Relaxed structures from a DFT study of the reaction (O)2Zr(C5H5)(NMe2)* + H2O → (O)2Zr(C5H5)(OH)* + HNMe2 (co-reactant's ligand exchange; following O-H* + ZrCp(NMe2)3 → O-Zr(C5H5)(NMe2)2* + HNMe2 and then O-H* + O-Zr(C5H5)(NMe2)2* → (O)2Zr(C5H5)(NMe2)* + HNMe2; the grafted Zr is bonded to three O of the surface) on hydroxylated monoclinic ZrO2(-111), with 4.5 bridging OH per nm²

They can include metastable forms and reference structures, such as a clean host or a free molecule. Learned potentials proposed many of the starting structures, and made any amorphous part.

A slab (C7H23NO79Zr37), relaxed in r2SCAN+rVV10 with the first 45 atoms held:
147
Lattice="11.9703 0 0 -4.9808 11.1149 0 0 0 27.5" pbc="T T F"
H 0.136 2.003 6.001
H 6.455 5.707 6.001
H 0.808 9.414 6
H 7.439 2.71 6.131
H 1.79 6.416 6.131
H -3.862 10.115 6.135
O -0.314 2.757 6.399
O 6.005 6.461 6.4
O 0.357 10.167 6.4
O 7.946 3.331 6.665
O 2.297 7.037 6.664
O -3.355 10.739 6.665
O 10.665 0.424 7.316
O 5.014 4.129 7.315
O -0.636 7.834 7.316
O 4.15 0.677 7.63
O 8.146 0.699 7.563
Zr 9.684 2.355 7.648
O -1.501 4.382 7.631
O 2.496 4.404 7.561
Zr 4.033 6.059 7.648
O -3.154 8.109 7.562
O 4.819 8.087 7.63
Zr -1.617 9.764 7.648
Zr 3.741 2.632 8.046
Zr -1.91 6.337 8.046
Zr 4.411 10.042 8.046
Zr 6.226 0.108 8.101
Zr 0.575 3.813 8.1
Zr 6.894 7.518 8.101
O 1.75 2.014 8.175
O 8.07 5.719 8.178
O 2.42 9.424 8.178
Zr 0.501 0.4 8.405
Zr 6.821 4.106 8.405
Zr 1.17 7.811 8.405
O 5.89 2.14 8.743
O 0.24 5.845 8.743
O 6.559 9.55 8.743
O -0.659 2.231 9.026
O 5.661 5.936 9.027
O 0.01 9.641 9.027
O 8.57 3.07 9.241
O 2.919 6.775 9.241
O -2.731 10.48 9.24
O 3.789 2.999 9.986
O -1.857 6.71 9.998
O 4.477 10.447 9.982
O 6.677 0.193 10.302
O 1.034 3.898 10.312
O 7.352 7.591 10.332
O 0.253 0.315 10.543
O 6.568 4.026 10.54
O 0.905 7.715 10.541
Zr 5.569 2.025 10.844
Zr -0.101 5.736 10.857
Zr 6.207 9.458 10.887
O -1.409 4.173 11.03
O 4.918 7.873 11.029
O 4.249 0.465 11.074
Zr -0.259 2.323 11.125
Zr 0.403 9.742 11.133
Zr 6.041 6.04 11.17
Zr 2.972 7.263 11.245
Zr 8.611 3.549 11.278
Zr -2.674 10.935 11.276
O 9.769 1.75 11.445
O 4.076 5.446 11.391
O -1.564 9.121 11.411
Zr 8.462 0.167 11.592
Zr 2.781 3.869 11.579
Zr -2.885 7.556 11.596
O 2.465 9.295 11.833
O 1.813 1.839 11.895
O 8.091 5.566 11.919
O 7.305 1.989 12.078
O 1.652 5.703 12.114
O -4 9.397 12.105
O 4.581 2.993 12.412
O -1.12 6.584 12.482
O 5.206 10.323 12.462
O -0.138 2.908 13.112
O 0.422 10.117 13.149
O 6.068 6.447 13.212
O 3.344 7.391 13.405
O 8.892 3.657 13.469
O -2.342 11.026 13.527
O 8.158 0.071 13.695
O 2.451 3.741 13.682
O -3.232 7.439 13.719
Zr 1.559 1.752 14.036
Zr 2.14 9.173 13.968
Zr 7.81 5.468 14.075
O 0.217 0.213 14.287
Zr 2.123 5.787 14.313
O 0.912 7.564 14.276
Zr -3.619 9.443 14.349
O 5.699 1.433 14.445
Zr 7.714 2.022 14.41
Zr 4.572 3.249 14.367
Zr -1.087 6.998 14.43
Zr 5.231 10.768 14.527
Zr -1.217 3.603 14.611
O 6.615 3.84 14.644
O 6.322 8.881 14.631
O 4.178 5.223 14.788
Zr 4.944 7.27 14.778
Zr -0.535 10.945 14.775
O 9.858 1.745 14.873
O 0.211 5.219 14.875
O -1.54 8.944 14.929
O -2.324 5.41 15.132
O 3.298 1.787 15.179
O 3.788 9.249 15.272
O 1.24 10.061 15.631
O 0.427 2.63 15.713
O 6.659 6.36 15.782
O 2.98 6.801 16.053
H 0.944 3.288 16.191
O 7.68 1.327 16.332
H 6.434 5.611 16.345
H 2.471 7.531 16.423
O -3.494 9.982 16.356
H -4.204 10.533 16.697
H -2.192 10.451 16.814
Zr 2.805 10.618 16.885
N 5.104 10.688 16.922
O -1.268 10.924 16.926
H 3.463 0.738 17.031
H 6.508 9.046 17.05
H 10.166 1.628 17.325
H 4.843 8.62 17.414
H -0.248 0.84 17.502
C 5.591 9.418 17.509
C 10.642 0.708 17.662
H 0.278 9.178 18.152
H 5.417 0.684 18.587
H 5.782 9.533 18.58
C 1.129 9.688 18.575
H 10.483 0.604 18.744
C 1.212 11.081 18.799
H 2.624 8.063 18.895
C 2.367 9.112 18.942
C 7.477 0.254 19.311
C 3.208 10.156 19.401
H 7.856 1.234 19.563
H 4.211 10.041 19.776

A slab (C7H23NO79Zr37), relaxed in r2SCAN+rVV10 with the first 45 atoms held:
147
Lattice="11.9703 0 0 -4.9808 11.1149 0 0 0 27.5" pbc="T T F"
H 0.136 2.003 6.001
H 6.455 5.707 6.001
H 0.808 9.414 6
H 7.439 2.71 6.131
H 1.79 6.416 6.131
H -3.862 10.115 6.135
O -0.314 2.757 6.399
O 6.005 6.461 6.4
O 0.357 10.167 6.4
O 7.946 3.331 6.665
O 2.297 7.037 6.664
O -3.355 10.739 6.665
O 10.665 0.424 7.316
O 5.014 4.129 7.315
O -0.636 7.834 7.316
O 4.15 0.677 7.63
O 8.146 0.699 7.563
Zr 9.684 2.355 7.648
O -1.501 4.382 7.631
O 2.496 4.404 7.561
Zr 4.033 6.059 7.648
O -3.154 8.109 7.562
O 4.819 8.087 7.63
Zr -1.617 9.764 7.648
Zr 3.741 2.632 8.046
Zr -1.91 6.337 8.046
Zr 4.411 10.042 8.046
Zr 6.226 0.108 8.101
Zr 0.575 3.813 8.1
Zr 6.894 7.518 8.101
O 1.75 2.014 8.175
O 8.07 5.719 8.178
O 2.42 9.424 8.178
Zr 0.501 0.4 8.405
Zr 6.821 4.106 8.405
Zr 1.17 7.811 8.405
O 5.89 2.14 8.743
O 0.24 5.845 8.743
O 6.559 9.55 8.743
O -0.659 2.231 9.026
O 5.661 5.936 9.027
O 0.01 9.641 9.027
O 8.57 3.07 9.241
O 2.919 6.775 9.241
O -2.731 10.48 9.24
O 3.791 3.013 9.986
O -1.859 6.701 9.999
O 4.477 10.439 9.99
O 6.68 0.193 10.31
O 1.04 3.906 10.315
O 7.355 7.602 10.338
O 0.248 0.31 10.545
O 6.568 4.027 10.542
O 0.907 7.713 10.543
Zr -0.09 5.731 10.849
Zr 5.555 2.035 10.861
Zr 6.209 9.457 10.896
O 4.244 0.466 11.046
O -1.404 4.17 11.024
O 4.913 7.879 11.016
Zr -0.257 2.328 11.119
Zr 0.394 9.746 11.131
Zr 6.042 6.045 11.169
Zr 8.618 3.55 11.271
Zr 2.973 7.268 11.251
Zr -2.677 10.942 11.26
O 9.769 1.74 11.44
O 4.083 5.458 11.404
O -1.575 9.117 11.386
Zr 8.462 0.155 11.593
Zr 2.804 3.864 11.602
Zr -2.884 7.557 11.603
O 1.805 1.855 11.878
O 8.089 5.567 11.913
O 2.443 9.299 11.853
O 7.314 1.985 12.077
O 1.663 5.703 12.131
O -4.004 9.396 12.141
O 4.567 2.983 12.431
O -1.116 6.57 12.471
O 5.206 10.304 12.49
O -0.152 2.879 13.116
O 0.379 10.113 13.15
O 6.086 6.507 13.203
O 8.914 3.656 13.445
O 3.346 7.431 13.417
O -2.348 11.032 13.416
O 8.142 0.056 13.706
O 2.446 3.722 13.719
O -3.237 7.434 13.729
Zr 1.564 1.747 14.018
Zr 2.101 9.192 13.985
Zr 7.818 5.472 14.061
O 0.222 0.206 14.327
Zr 7.674 2.022 14.333
Zr 2.144 5.791 14.312
O 0.929 7.553 14.32
Zr -3.59 9.478 14.347
O 5.668 1.395 14.376
Zr 4.571 3.224 14.448
Zr -1.072 6.947 14.412
O 6.62 3.837 14.524
Zr -1.227 3.58 14.614
Zr 5.228 10.777 14.555
O 4.19 5.242 14.714
Zr 4.957 7.263 14.776
O -1.489 8.888 14.812
O 6.37 8.91 14.76
Zr -0.66 10.91 14.757
O 9.802 1.733 14.871
O 0.22 5.19 14.863
O -2.326 5.383 15.135
O 3.283 1.721 15.179
O 3.745 9.292 15.335
O 1.142 10.098 15.644
O 0.43 2.612 15.709
O 6.629 6.295 15.783
O 3.046 6.787 16.06
O -2.72 10.489 16.054
H 0.937 3.301 16.152
O 7.501 1.424 16.346
H 6.351 5.519 16.287
H 1.797 0.132 16.429
H 2.577 7.537 16.441
H 6.086 2.443 16.718
O 5.277 3.021 16.759
Zr 2.732 10.68 16.853
N 5.014 10.876 16.951
H 4.614 2.507 17.232
H 5.311 8.787 17.225
H 9.896 1.837 17.292
H 6.784 9.748 17.349
H -0.446 1.163 17.419
C 10.466 0.973 17.629
C 5.709 9.742 17.573
H 0.784 8.422 18.062
H -0.083 10.926 18.348
C 1.354 9.235 18.487
C 0.899 10.569 18.626
H 10.355 0.887 18.719
H 5.607 9.763 18.667
H 3.314 8.298 18.965
C 2.683 9.175 18.952
C 6.925 0.217 19.193
H 6.899 1.274 19.412
C 3.051 10.475 19.383
H 4.003 10.758 19.802

A slab (C7H23NO79Zr37), relaxed in r2SCAN+rVV10 with the first 45 atoms held:
147
Lattice="11.9703 0 0 -4.9808 11.1149 0 0 0 27.5" pbc="T T F"
H 0.136 2.003 6.001
H 6.455 5.707 6.001
H 0.808 9.414 6
H 7.439 2.71 6.131
H 1.79 6.416 6.131
H -3.862 10.115 6.135
O -0.314 2.757 6.399
O 6.005 6.461 6.4
O 0.357 10.167 6.4
O 7.946 3.331 6.665
O 2.297 7.037 6.664
O -3.355 10.739 6.665
O 10.665 0.424 7.316
O 5.014 4.129 7.315
O -0.636 7.834 7.316
O 4.15 0.677 7.63
O 8.146 0.699 7.563
Zr 9.684 2.355 7.648
O -1.501 4.382 7.631
O 2.496 4.404 7.561
Zr 4.033 6.059 7.648
O -3.154 8.109 7.562
O 4.819 8.087 7.63
Zr -1.617 9.764 7.648
Zr 3.741 2.632 8.046
Zr -1.91 6.337 8.046
Zr 4.411 10.042 8.046
Zr 6.226 0.108 8.101
Zr 0.575 3.813 8.1
Zr 6.894 7.518 8.101
O 1.75 2.014 8.175
O 8.07 5.719 8.178
O 2.42 9.424 8.178
Zr 0.501 0.4 8.405
Zr 6.821 4.106 8.405
Zr 1.17 7.811 8.405
O 5.89 2.14 8.743
O 0.24 5.845 8.743
O 6.559 9.55 8.743
O -0.659 2.231 9.026
O 5.661 5.936 9.027
O 0.01 9.641 9.027
O 8.57 3.07 9.241
O 2.919 6.775 9.241
O -2.731 10.48 9.24
O 3.791 3.002 9.986
O -1.857 6.709 9.997
O 4.476 10.448 9.981
O 6.677 0.193 10.304
O 1.036 3.901 10.311
O 7.351 7.591 10.331
O 0.252 0.314 10.543
O 6.567 4.025 10.539
O 0.905 7.716 10.542
Zr 5.57 2.027 10.845
Zr -0.1 5.735 10.856
Zr 6.205 9.457 10.886
O -1.41 4.173 11.022
O 4.916 7.872 11.024
O 4.25 0.466 11.073
Zr -0.26 2.324 11.123
Zr 0.401 9.744 11.138
Zr 6.04 6.041 11.169
Zr 2.971 7.266 11.248
Zr 8.612 3.549 11.277
Zr -2.674 10.936 11.274
O 9.771 1.748 11.45
O 4.076 5.449 11.394
O -1.564 9.119 11.409
Zr 8.459 0.164 11.593
Zr 2.783 3.871 11.58
Zr -2.886 7.554 11.593
O 2.458 9.296 11.84
O 1.816 1.844 11.886
O 8.089 5.565 11.917
O 7.307 1.99 12.08
O 1.653 5.706 12.118
O -4.001 9.395 12.105
O 4.584 2.996 12.414
O -1.121 6.581 12.478
O 5.194 10.307 12.46
O -0.132 2.927 13.103
O 6.069 6.454 13.212
O 0.42 10.123 13.159
O 3.344 7.399 13.411
O 8.897 3.662 13.468
O -2.339 11.017 13.502
O 8.159 0.073 13.698
O 2.454 3.742 13.685
O -3.237 7.437 13.713
Zr 1.564 1.75 14.022
Zr 2.133 9.18 13.981
Zr 7.813 5.471 14.073
O 0.204 0.221 14.221
Zr 2.127 5.789 14.316
O 0.912 7.567 14.287
Zr -3.618 9.454 14.333
O 5.713 1.437 14.444
Zr 7.722 2.026 14.411
Zr 4.574 3.246 14.371
Zr -1.09 6.998 14.424
Zr 5.233 10.776 14.52
Zr -1.207 3.609 14.607
O 6.62 3.842 14.645
O 6.333 8.89 14.651
O 4.182 5.224 14.784
Zr 4.948 7.272 14.779
Zr -0.547 10.98 14.772
O 9.863 1.75 14.864
O 0.215 5.221 14.878
O -1.557 8.932 14.931
O 3.307 1.758 15.139
O -2.322 5.413 15.133
O 3.787 9.259 15.288
O 0.433 2.616 15.698
O 1.239 10.061 15.656
O 6.661 6.36 15.784
O 2.994 6.804 16.056
H 0.961 3.232 16.216
O 7.694 1.32 16.337
H 6.43 5.605 16.337
O -3.444 10.199 16.288
H 2.494 7.54 16.426
H -4.121 10.825 16.564
H -2.156 10.548 16.794
Zr 2.829 10.615 16.889
N 5.129 10.722 16.917
O -1.145 10.804 16.923
H 6.664 9.221 17.124
H -0.712 9.999 17.228
H 10.125 1.666 17.317
H 5.017 8.629 17.306
H -0.258 0.936 17.455
C 5.676 9.482 17.505
C 10.644 0.765 17.64
H 0.558 8.808 18.306
H 5.309 0.372 18.616
H 5.754 9.565 18.593
H 10.52 0.658 18.726
C 1.322 9.489 18.656
C 1.2 10.89 18.831
H 3.037 8.106 18.991
C 2.633 9.109 19.014
C 7.418 0.256 19.31
C 3.318 10.277 19.422
H 7.654 1.288 19.522
H 4.332 10.322 19.784

A slab (C5H16O79Zr37), relaxed in r2SCAN+rVV10 with the first 45 atoms held:
137
Lattice="11.9703 0 0 -4.9808 11.1149 0 0 0 27.5" pbc="T T F"
H 0.136 2.003 6.001
H 6.455 5.707 6.001
H 0.808 9.414 6
H 7.439 2.71 6.131
H 1.79 6.416 6.131
H -3.862 10.115 6.135
O -0.314 2.757 6.399
O 6.005 6.461 6.4
O 0.357 10.167 6.4
O 7.946 3.331 6.665
O 2.297 7.037 6.664
O -3.355 10.739 6.665
O 10.665 0.424 7.316
O 5.014 4.129 7.315
O -0.636 7.834 7.316
O 4.15 0.677 7.63
O 8.146 0.699 7.563
Zr 9.684 2.355 7.648
O -1.501 4.382 7.631
O 2.496 4.404 7.561
Zr 4.033 6.059 7.648
O -3.154 8.109 7.562
O 4.819 8.087 7.63
Zr -1.617 9.764 7.648
Zr 3.741 2.632 8.046
Zr -1.91 6.337 8.046
Zr 4.411 10.042 8.046
Zr 6.226 0.108 8.101
Zr 0.575 3.813 8.1
Zr 6.894 7.518 8.101
O 1.75 2.014 8.175
O 8.07 5.719 8.178
O 2.42 9.424 8.178
Zr 0.501 0.4 8.405
Zr 6.821 4.106 8.405
Zr 1.17 7.811 8.405
O 5.89 2.14 8.743
O 0.24 5.845 8.743
O 6.559 9.55 8.743
O -0.659 2.231 9.026
O 5.661 5.936 9.027
O 0.01 9.641 9.027
O 8.57 3.07 9.241
O 2.919 6.775 9.241
O -2.731 10.48 9.24
O 3.792 3.012 9.981
O -1.861 6.704 9.999
O 4.475 10.441 9.989
O 6.683 0.188 10.305
O 1.033 3.904 10.307
O 7.355 7.602 10.339
O 0.248 0.309 10.546
O 6.568 4.027 10.542
O 0.906 7.717 10.543
Zr 5.572 2.025 10.842
Zr -0.099 5.733 10.849
Zr 6.212 9.456 10.886
O 4.249 0.467 11.043
O -1.409 4.168 11.033
O 4.915 7.877 11.02
Zr -0.261 2.325 11.122
Zr 0.391 9.747 11.14
Zr 6.04 6.045 11.172
Zr 8.609 3.546 11.284
Zr 2.971 7.268 11.252
Zr -2.674 10.945 11.264
O 4.08 5.454 11.402
O -1.57 9.117 11.395
O 9.769 1.74 11.452
Zr 8.454 0.161 11.602
Zr 2.783 3.872 11.574
Zr -2.885 7.556 11.608
O 1.81 1.856 11.871
O 8.085 5.568 11.919
O 2.442 9.299 11.859
O 7.304 1.98 12.078
O 1.656 5.705 12.117
O -3.997 9.397 12.139
O 4.577 2.99 12.402
O -1.12 6.569 12.472
O 5.202 10.297 12.473
O -0.129 2.897 13.111
O 6.076 6.488 13.215
O 0.389 10.134 13.167
O 3.349 7.411 13.414
O -2.317 11.047 13.419
O 8.881 3.662 13.463
O 8.156 0.058 13.719
O 2.456 3.732 13.683
O -3.234 7.435 13.732
Zr 1.576 1.755 14.021
Zr 2.104 9.185 13.986
Zr 7.814 5.472 14.075
O 0.243 0.202 14.268
Zr 2.144 5.784 14.314
O 0.929 7.552 14.3
Zr -3.572 9.483 14.348
O 5.673 1.412 14.433
Zr 7.682 2.015 14.422
Zr 4.578 3.228 14.36
Zr -1.07 6.95 14.414
Zr 5.264 10.757 14.513
Zr -1.223 3.585 14.605
O 6.606 3.839 14.631
O 9.852 1.755 14.845
O 4.194 5.225 14.755
Zr 4.951 7.264 14.794
O -1.481 8.892 14.816
O 6.39 8.911 14.76
Zr -0.648 10.921 14.79
O 0.23 5.194 14.867
O -2.322 5.39 15.136
O 3.305 1.771 15.17
O 3.786 9.24 15.305
O 0.41 2.579 15.722
O 1.176 10.088 15.672
O 6.65 6.332 15.791
O -2.69 10.526 16.034
O 3.026 6.78 16.058
H 0.929 3.221 16.217
O 7.616 1.36 16.346
H 6.408 5.562 16.318
H 1.832 0.153 16.444
H 2.553 7.523 16.449
O 4.983 10.954 16.678
Zr 2.835 10.619 16.814
H 10.191 0.749 16.904
H 0.974 8.372 18.193
C 1.649 9.133 18.556
H 3.605 8.073 18.685
H 0.317 10.911 18.709
C 3.03 8.98 18.811
C 1.299 10.478 18.824
C 3.534 10.231 19.245
C 7.445 0.038 19.261
H 7.509 1.083 19.525
H 4.563 10.444 19.488

A slab (C5H16O79Zr37), relaxed in r2SCAN+rVV10 with the first 45 atoms held:
137
Lattice="11.9703 0 0 -4.9808 11.1149 0 0 0 27.5" pbc="T T F"
H 0.136 2.003 6.001
H 6.455 5.707 6.001
H 0.808 9.414 6
H 7.439 2.71 6.131
H 1.79 6.416 6.131
H -3.862 10.115 6.135
O -0.314 2.757 6.399
O 6.005 6.461 6.4
O 0.357 10.167 6.4
O 7.946 3.331 6.665
O 2.297 7.037 6.664
O -3.355 10.739 6.665
O 10.665 0.424 7.316
O 5.014 4.129 7.315
O -0.636 7.834 7.316
O 4.15 0.677 7.63
O 8.146 0.699 7.563
Zr 9.684 2.355 7.648
O -1.501 4.382 7.631
O 2.496 4.404 7.561
Zr 4.033 6.059 7.648
O -3.154 8.109 7.562
O 4.819 8.087 7.63
Zr -1.617 9.764 7.648
Zr 3.741 2.632 8.046
Zr -1.91 6.337 8.046
Zr 4.411 10.042 8.046
Zr 6.226 0.108 8.101
Zr 0.575 3.813 8.1
Zr 6.894 7.518 8.101
O 1.75 2.014 8.175
O 8.07 5.719 8.178
O 2.42 9.424 8.178
Zr 0.501 0.4 8.405
Zr 6.821 4.106 8.405
Zr 1.17 7.811 8.405
O 5.89 2.14 8.743
O 0.24 5.845 8.743
O 6.559 9.55 8.743
O -0.659 2.231 9.026
O 5.661 5.936 9.027
O 0.01 9.641 9.027
O 8.57 3.07 9.241
O 2.919 6.775 9.241
O -2.731 10.48 9.24
O 3.791 3.011 9.982
O -1.862 6.704 9.998
O 4.476 10.438 9.99
O 6.682 0.188 10.306
O 1.033 3.904 10.306
O 7.355 7.603 10.337
O 0.248 0.308 10.547
O 6.568 4.027 10.541
O 0.904 7.715 10.543
Zr 5.569 2.026 10.843
Zr -0.098 5.732 10.849
Zr 6.215 9.452 10.882
O 4.25 0.467 11.046
O -1.411 4.169 11.029
O 4.914 7.876 11.02
Zr -0.261 2.326 11.123
Zr 0.389 9.746 11.141
Zr 6.039 6.045 11.171
Zr 8.61 3.547 11.282
Zr 2.969 7.266 11.254
Zr -2.675 10.948 11.268
O 4.081 5.452 11.401
O -1.573 9.12 11.394
O 9.768 1.738 11.452
Zr 8.451 0.158 11.597
Zr 2.782 3.872 11.577
Zr -2.885 7.557 11.607
O 1.81 1.858 11.874
O 8.083 5.568 11.921
O 2.44 9.295 11.858
O 7.305 1.982 12.076
O 1.656 5.702 12.118
O -3.999 9.397 12.146
O 4.578 2.989 12.405
O -1.121 6.578 12.466
O 5.212 10.293 12.474
O -0.122 2.91 13.103
O 6.079 6.499 13.212
O 0.385 10.125 13.17
O 3.338 7.404 13.414
O -2.323 11.052 13.424
O 8.884 3.663 13.464
O 8.146 0.05 13.703
O 2.459 3.729 13.687
O -3.239 7.435 13.731
Zr 1.577 1.77 14.031
Zr 2.098 9.181 13.99
Zr 7.813 5.473 14.078
O 0.253 0.197 14.289
Zr 2.14 5.777 14.328
O 0.929 7.548 14.333
O 5.68 1.41 14.433
Zr 7.686 2.013 14.404
Zr 4.579 3.225 14.365
Zr -1.074 6.945 14.41
Zr -3.563 9.484 14.351
Zr 5.261 10.776 14.492
Zr -1.221 3.591 14.6
O 6.609 3.838 14.63
O 4.198 5.224 14.749
O 9.839 1.726 14.81
O 0.212 5.18 14.802
Zr 4.949 7.262 14.784
O -1.484 8.891 14.808
O 6.397 8.92 14.809
Zr -0.641 10.921 14.796
O -2.33 5.397 15.141
O 3.314 1.76 15.167
O 3.784 9.242 15.288
O 0.345 2.552 15.715
O 1.191 10.098 15.683
O 6.639 6.327 15.795
O 3.044 6.783 16.059
O -2.653 10.525 16.051
H -0.073 1.803 16.162
O 7.648 1.352 16.333
H 6.388 5.546 16.302
H 2.571 7.528 16.445
H 1.927 0.182 16.466
O 5.082 10.945 16.71
Zr 2.875 10.631 16.81
H 5.524 10.179 17.095
H 1.133 8.274 18.171
C 1.776 9.061 18.538
H 3.766 8.076 18.67
H 0.369 10.779 18.708
C 3.16 8.962 18.797
C 1.369 10.388 18.819
C 3.609 10.229 19.243
C 2.503 11.107 19.265
H 7.508 1.037 19.538
H 4.623 10.49 19.505

A slab (C5H16O79Zr37), relaxed in r2SCAN+rVV10 with the first 45 atoms held:
137
Lattice="11.9703 0 0 -4.9808 11.1149 0 0 0 27.5" pbc="T T F"
H 0.136 2.003 6.001
H 6.455 5.707 6.001
H 0.808 9.414 6
H 7.439 2.71 6.131
H 1.79 6.416 6.131
H -3.862 10.115 6.135
O -0.314 2.757 6.399
O 6.005 6.461 6.4
O 0.357 10.167 6.4
O 7.946 3.331 6.665
O 2.297 7.037 6.664
O -3.355 10.739 6.665
O 10.665 0.424 7.316
O 5.014 4.129 7.315
O -0.636 7.834 7.316
O 4.15 0.677 7.63
O 8.146 0.699 7.563
Zr 9.684 2.355 7.648
O -1.501 4.382 7.631
O 2.496 4.404 7.561
Zr 4.033 6.059 7.648
O -3.154 8.109 7.562
O 4.819 8.087 7.63
Zr -1.617 9.764 7.648
Zr 3.741 2.632 8.046
Zr -1.91 6.337 8.046
Zr 4.411 10.042 8.046
Zr 6.226 0.108 8.101
Zr 0.575 3.813 8.1
Zr 6.894 7.518 8.101
O 1.75 2.014 8.175
O 8.07 5.719 8.178
O 2.42 9.424 8.178
Zr 0.501 0.4 8.405
Zr 6.821 4.106 8.405
Zr 1.17 7.811 8.405
O 5.89 2.14 8.743
O 0.24 5.845 8.743
O 6.559 9.55 8.743
O -0.659 2.231 9.026
O 5.661 5.936 9.027
O 0.01 9.641 9.027
O 8.57 3.07 9.241
O 2.919 6.775 9.241
O -2.731 10.48 9.24
O 3.792 3.012 9.981
O -1.861 6.704 9.999
O 4.475 10.441 9.989
O 6.683 0.188 10.304
O 1.033 3.904 10.307
O 7.355 7.602 10.338
O 0.248 0.309 10.546
O 6.568 4.026 10.542
O 0.906 7.717 10.543
Zr 5.572 2.024 10.842
Zr -0.099 5.733 10.849
Zr 6.212 9.455 10.886
O 4.25 0.467 11.043
O -1.409 4.168 11.032
O 4.915 7.877 11.019
Zr -0.262 2.325 11.122
Zr 0.391 9.747 11.14
Zr 6.04 6.045 11.172
Zr 8.609 3.545 11.284
Zr 2.971 7.268 11.252
Zr -2.674 10.945 11.263
O 4.08 5.454 11.402
O -1.57 9.117 11.395
O 9.769 1.739 11.452
Zr 8.454 0.161 11.602
Zr 2.783 3.872 11.574
Zr -2.885 7.556 11.608
O 1.81 1.856 11.871
O 8.085 5.568 11.919
O 2.442 9.299 11.859
O 7.304 1.98 12.078
O 1.656 5.705 12.117
O -3.997 9.397 12.139
O 4.577 2.989 12.402
O -1.119 6.568 12.472
O 5.202 10.297 12.473
O -0.13 2.897 13.111
O 6.077 6.487 13.214
O 0.39 10.134 13.166
O 3.349 7.411 13.414
O -2.317 11.047 13.418
O 8.881 3.662 13.463
O 8.156 0.058 13.72
O 2.456 3.733 13.683
O -3.235 7.434 13.731
Zr 1.576 1.755 14.02
Zr 2.104 9.185 13.985
Zr 7.814 5.472 14.074
O 0.244 0.202 14.269
Zr 2.145 5.784 14.313
O 0.93 7.552 14.3
Zr -3.571 9.483 14.347
O 5.673 1.411 14.435
Zr 7.683 2.015 14.423
Zr 4.579 3.228 14.36
Zr -1.069 6.949 14.414
Zr 5.265 10.757 14.513
Zr -1.223 3.585 14.605
O 6.607 3.838 14.632
O 9.852 1.755 14.845
O 4.195 5.225 14.753
Zr 4.951 7.264 14.793
O -1.481 8.892 14.814
O 6.39 8.912 14.76
Zr -0.649 10.921 14.79
O 0.23 5.194 14.867
O -2.322 5.39 15.136
O 3.304 1.771 15.169
O 3.786 9.239 15.305
O 0.41 2.579 15.721
O 1.175 10.088 15.671
O 6.65 6.332 15.79
O -2.686 10.526 16.034
O 3.031 6.78 16.058
H 0.929 3.222 16.217
O 7.617 1.359 16.348
H 6.408 5.561 16.317
H 1.836 0.154 16.443
H 2.561 7.524 16.45
O 4.983 10.954 16.677
Zr 2.835 10.617 16.812
H 10.189 0.751 16.899
H 1.112 8.246 18.189
C 1.724 9.061 18.549
H 3.75 8.149 18.71
H 0.262 10.736 18.667
C 3.108 9.011 18.825
C 1.273 10.378 18.8
C 7.358 0.025 19.248
C 3.512 10.298 19.254
H 7.343 1.074 19.505
H 4.519 10.588 19.51
